Relaxed structures: Fm-3m KI(100) on Pa-3 MgTe2(100)

2 cells of KI(100) on 1 of MgTe2(100), with [010] along [010]; the film is strained by +0.4% and +0.4% in the plane and +0.2% along its normal. The learned potential PET-MAD placed the film on the substrate, for up to three pairs of terminations. DFT then relaxed up to 6 Å on each side of the interface, with the rest of the substrate held and the rest of the film rigid, and the same atoms of each slab alone.

The interface (12 I, 12 K, 14 Mg and 28 Te atoms), relaxed in r2SCAN+rVV10:
66
Lattice="7.0431 0 0 0 7.0431 0 0 0 57.6" pbc="T T F"
Te 6.22 2.591 7.004
Te 4.353 6.107 7.007
Mg 3.66 3.488 8.079
Mg 6.907 7.017 8.083
Te 2.725 0.717 8.534
Te 0.804 4.244 8.533
Te 6.217 0.832 10.671
Te 4.345 4.352 10.668
Mg 3.476 0.029 11.354
Mg 0.043 3.551 11.353
Te 2.724 2.724 12.193
Te 0.797 6.246 12.193
Te 6.246 2.724 14.119
Te 4.319 6.246 14.119
Mg 0 0 14.917
Mg 3.522 3.522 14.917
Te 2.724 0.797 15.714
Te 0.797 4.319 15.714
Te 6.246 0.797 17.641
Te 4.319 4.319 17.641
Mg 3.522 0 18.438
Mg 0 3.522 18.438
Te 2.724 2.724 19.236
Te 0.797 6.246 19.236
Te 6.246 2.724 21.162
Te 4.319 6.246 21.162
Mg 0 0 21.96
Mg 3.522 3.522 21.96
Te 2.724 0.797 22.757
Te 0.797 4.319 22.757
Te 6.246 0.797 24.684
Te 4.319 4.319 24.684
Mg 7.014 3.504 25.518
Mg 3.55 7.026 25.516
Te 0.811 6.233 26.249
Te 2.712 2.713 26.251
Te 6.231 2.779 28.318
Te 4.332 6.301 28.317
Mg 0.107 0.043 28.894
Mg 3.414 3.564 28.898
Te 2.711 0.909 29.835
Te 0.809 4.432 29.833
I 7.01 0.556 32.917
I 3.578 4.078 32.905
K 3.535 0.534 33.16
K 0.01 4.053 33.162
K 0.004 0.562 36.519
K 3.548 4.082 36.516
I 3.526 0.561 36.581
I 0.027 4.085 36.582
I 0.017 0.561 40.053
K 3.538 0.561 40.053
K 0.017 4.083 40.053
I 3.538 4.083 40.053
K 0.017 0.561 43.566
I 3.538 0.561 43.566
I 0.017 4.083 43.566
K 3.538 4.083 43.566
I 0.021 0.568 47.053
K 3.546 0.567 47.079
K 0.025 4.089 47.079
I 3.543 4.09 47.053
K 0.019 0.567 50.523
K 3.541 4.088 50.523
I 3.539 0.569 50.587
I 0.018 4.091 50.587

The strained slab of Fm-3m KI(100) alone (12 I and 12 K atoms), relaxed in r2SCAN+rVV10:
24
Lattice="7.0431 0 0 0 7.0431 0 0 0 30.72" pbc="T T F"
I 0.019 0.571 6.583
K 3.542 0.568 6.647
K 0.021 4.09 6.647
I 3.541 4.093 6.583
K 0.02 0.564 10.091
I 3.541 0.567 10.116
I 0.019 4.088 10.116
K 3.541 4.086 10.091
I 0.018 0.562 13.603
K 3.539 0.562 13.603
K 0.018 4.084 13.603
I 3.539 4.084 13.603
K 0.018 0.562 17.116
I 3.539 0.562 17.116
I 0.018 4.084 17.116
K 3.539 4.084 17.116
I 0.023 0.569 20.603
K 3.547 0.568 20.629
K 0.026 4.09 20.629
I 3.545 4.09 20.603
K 0.021 0.568 24.073
I 3.541 0.57 24.137
I 0.019 4.091 24.137
K 3.543 4.089 24.073
